Relaxed structures: Cm ScAl3N4(010) [wurtzite (11-20)] on Cmcm Ta3N5(110)

1 cell of ScAl3N4(010) on 1 of Ta3N5(110), with [001] along [1-10]; the film is strained by +1.6% and −2.1% in the plane and +0.4% along its normal. The learned potential PET-MAD placed the film on the substrate, for up to three pairs of terminations. DFT then relaxed up to 6 Å on each side of the interface, with the rest of the substrate held and the rest of the film rigid, and the same atoms of each slab alone.

The strained slab of Cm ScAl3N4(010) [wurtzite (11-20)] alone (36 Al, 48 N and 12 Sc atoms), relaxed in r2SCAN+rVV10:
96
Lattice="5.4743 0 0 0 10.272 0 0 0 32" pbc="T T F"
Sc 4.335 9.576 6.947
N 0.695 5.143 7.026
N 0.769 10.151 7.241
N 4.497 2.481 7.34
Al 4.637 4.283 7.386
N 4.425 7.655 7.354
Al 0.615 1.641 7.546
Al 0.558 6.883 7.465
Sc 1.725 4.416 8.63
N 3.412 10.218 8.645
Al 1.684 9.5 8.73
Al 3.506 1.812 8.797
N 3.665 5.027 8.778
Al 3.527 6.941 8.8
N 1.701 7.537 8.813
N 1.702 2.338 8.856
N 0.734 5.058 10.307
Sc 4.422 9.515 10.28
Al 0.822 1.733 10.448
N 4.462 2.383 10.41
Al 4.478 4.36 10.386
Al 0.777 6.94 10.421
N 4.42 7.435 10.424
N 0.919 10.098 10.387
N 3.471 10.181 11.949
Al 3.542 1.789 11.999
N 1.709 2.291 12.014
Sc 1.696 4.373 11.954
N 3.661 4.952 11.984
Al 3.562 6.863 11.998
N 1.73 7.509 11.994
Al 1.741 9.481 11.976
Al 0.832 1.715 13.588
N 4.476 2.379 13.588
Al 4.477 4.354 13.588
N 0.716 5.061 13.589
Al 0.809 6.93 13.587
N 4.439 7.404 13.588
Sc 4.437 9.489 13.588
N 0.927 10.073 13.588
Al 3.546 1.794 15.194
N 1.702 2.268 15.195
Sc 1.699 4.353 15.196
N 3.665 4.938 15.195
Al 3.569 6.851 15.195
N 1.739 7.515 15.195
Al 1.74 9.49 15.196
N 3.454 10.197 15.196
Al 0.832 1.715 16.802
N 4.476 2.379 16.802
Al 4.477 4.354 16.803
N 0.716 5.061 16.803
Al 0.809 6.93 16.802
N 4.439 7.404 16.802
Sc 4.437 9.489 16.803
N 0.927 10.073 16.802
Al 3.546 1.794 18.409
N 1.702 2.268 18.409
Sc 1.699 4.353 18.41
N 3.665 4.938 18.41
Al 3.569 6.851 18.409
N 1.739 7.515 18.409
Al 1.74 9.49 18.41
N 3.454 10.197 18.411
Al 0.832 1.715 20.016
N 4.476 2.379 20.016
Al 4.477 4.354 20.017
N 0.716 5.061 20.018
Al 0.809 6.93 20.016
N 4.439 7.404 20.016
Sc 4.437 9.489 20.017
N 0.927 10.073 20.017
Al 3.523 1.797 21.576
N 1.69 2.289 21.584
N 3.648 4.947 21.618
Al 3.555 6.858 21.567
N 1.727 7.516 21.6
Al 1.751 9.496 21.609
Sc 1.673 4.369 21.677
N 3.481 10.188 21.675
Al 0.799 1.797 23.21
N 4.443 2.387 23.197
Al 0.773 6.934 23.204
N 4.444 7.454 23.155
N 0.94 10.152 23.218
Al 4.421 4.358 23.27
N 0.685 5.064 23.341
Sc 4.469 9.54 23.354
Al 3.301 1.729 24.544
Al 3.363 6.769 24.468
Al 1.913 9.402 24.596
N 1.689 2.494 24.668
N 1.762 7.596 24.666
N 3.528 5.007 24.777
Sc 1.616 4.43 25.041
N 3.446 10.256 24.954
